Relaxed crystal structures

La2SiN3 (C2/m), relaxed in r2SCAN:
{"group": "C2/m", "cell": {"a": 6.387, "b": 9.752, "c": 7.092, "beta": 111.61}, "sites": [["La", "4g", 0, 0.335, 0], ["La", "4h", 0, 0.1876, 0.5], ["Si", "4i", 0.0685, 0, 0.1723], ["N", "4i", 0.8281, 0, 0.244], ["N", "8j", 0.21, 0.1606, 0.2413]]}

La2SiN3 (Cmce), relaxed in HSEsol:
{"group": "Cmce", "cell": {"a": 5.399, "b": 10.799, "c": 11.891}, "sites": [["La", "8f", 0, 0.0521, 0.1422], ["La", "8f", 0, 0.1391, 0.5667], ["Si", "8f", 0, 0.2516, 0.3305], ["N", "8e", 0.25, 0.2974, 0.25], ["N", "8f", 0, 0.0916, 0.3543], ["N", "8f", 0, 0.1578, 0.9524]]}
